Relaxed structures: I4/m Ga2Te5(101) on I-42d CuGaSe2(110)

1 cell of Ga2Te5(101) on 1 of CuGaSe2(110), with [1-1-1] along [1-11]; the film is strained by +4.6% and −1.3% in the plane and −0.9% along its normal. The learned potential PET-MAD placed the film on the substrate, for up to three pairs of terminations. DFT then relaxed up to 6 Å on each side of the interface, with the rest of the substrate held and the rest of the film rigid, and the same atoms of each slab alone.

The interface (12 Cu, 22 Ga, 24 Se and 25 Te atoms), relaxed in r2SCAN+rVV10:
83
Lattice="6.7912 0 0 -2.1829 6.4309 0 0 0 61.44" pbc="T T F"
Se 3.39 2.473 6.528
Se -1.146 5.7 6.87
Ga 3.076 0.388 7.449
Cu 5.298 3.41 7.474
Cu 2.5 3.028 8.67
Ga 6.724 0.004 8.868
Se 0.098 2.423 8.883
Se 2.306 5.522 8.878
Se 3.437 2.401 10.814
Ga -1.067 3.226 10.838
Cu 1.205 6.423 10.824
Se -1.071 5.647 10.858
Cu 0 0 12.817
Se 0.021 2.399 12.832
Ga 2.304 3.215 12.817
Se 2.343 5.639 12.802
Ga 3.396 0 14.795
Se 3.435 2.424 14.81
Cu -1.091 3.215 14.795
Se -1.07 5.615 14.78
Ga 0 0 16.773
Se 0.039 2.424 16.757
Cu 2.304 3.215 16.773
Se 2.326 5.615 16.788
Se 3.417 2.399 18.735
Cu 3.396 0 18.75
Ga -1.091 3.215 18.75
Se -1.052 5.639 18.766
Cu 0 0 20.728
Se 0.021 2.399 20.744
Ga 2.304 3.215 20.728
Se 2.343 5.639 20.713
Ga 3.396 0 22.706
Se 3.435 2.424 22.722
Cu -1.091 3.215 22.706
Se -1.07 5.615 22.691
Se 0.034 2.419 24.653
Cu 2.283 3.227 24.655
Se 2.322 5.618 24.714
Ga -2.179 6.426 24.684
Se 3.419 2.413 26.596
Cu 3.393 0.04 26.672
Ga -1.069 3.19 26.667
Se -1.044 5.629 26.672
Cu 6.46 0.138 28.258
Ga 2.288 3.106 28.607
Se -0.047 2.443 28.701
Se 2.183 5.552 28.687
Te 3.627 2.537 30.79
Ga 4.602 0.062 30.931
Te -1.721 6.277 31.31
Te 1.052 2.582 32.399
Te 1.695 5.407 33.239
Ga 4.329 5.139 33.59
Te 5.264 2.686 34.023
Te -1.533 6.303 35.796
Ga -0.557 3.842 36.176
Te 2.078 3.555 36.489
Te 2.686 6.355 37.474
Te 5.475 2.73 38.45
Ga 1.318 2.448 38.767
Te 0.112 6.416 39.141
Te 2.262 3.584 40.96
Ga 3.238 1.123 41.34
Te 5.873 0.836 41.652
Te -0.311 3.636 42.638
Te 2.479 0.011 43.614
Ga 2.93 6.16 43.931
Te 3.907 3.697 44.305
Te 6.057 0.865 46.123
Ga 4.849 4.835 46.504
Te 0.694 4.548 46.816
Te 3.484 0.917 47.802
Te 4.09 3.723 48.777
Ga -0.067 3.441 49.094
Te 0.91 0.978 49.469
Te 0.923 4.416 51.354
Ga 1.881 2.009 51.717
Te 4.513 1.754 51.905
Te 4.905 4.52 53.228
Ga 1.432 6.276 53.435
Te 1.239 0.811 54.01
Te 2.694 4.655 54.937

The strained slab of I4/m Ga2Te5(101) alone (10 Ga and 25 Te atoms), relaxed in r2SCAN+rVV10:
35
Lattice="6.7912 0 0 -2.1829 6.4309 0 0 0 38.4" pbc="T T F"
Te 3.485 2.603 6.914
Te 0.346 0.02 7.839
Ga 4.746 0.958 8.377
Te 1.273 2.734 8.631
Te 1.671 5.506 9.936
Ga 4.303 5.232 10.116
Te 5.259 2.823 10.493
Te -1.53 6.291 12.36
Ga -0.554 3.83 12.74
Te 2.081 3.543 13.053
Te 2.688 6.342 14.038
Te 5.478 2.717 15.014
Ga 1.321 2.436 15.331
Te 0.115 6.403 15.705
Te 2.265 3.571 17.524
Ga 3.24 1.11 17.904
Te 5.876 0.823 18.216
Te -0.308 3.623 19.202
Te 0.299 6.429 20.177
Ga 2.933 6.147 20.494
Te 3.91 3.684 20.869
Te 6.06 0.852 22.687
Ga 4.852 4.822 23.068
Te 0.697 4.535 23.38
Te 3.487 0.904 24.366
Te 4.093 3.71 25.341
Ga -0.064 3.428 25.658
Te 0.913 0.965 26.033
Te 0.926 4.403 27.918
Ga 1.884 1.996 28.281
Te 4.516 1.741 28.469
Te 4.908 4.507 29.791
Ga 1.435 6.263 29.999
Te 1.242 0.798 30.574
Te 2.697 4.642 31.501
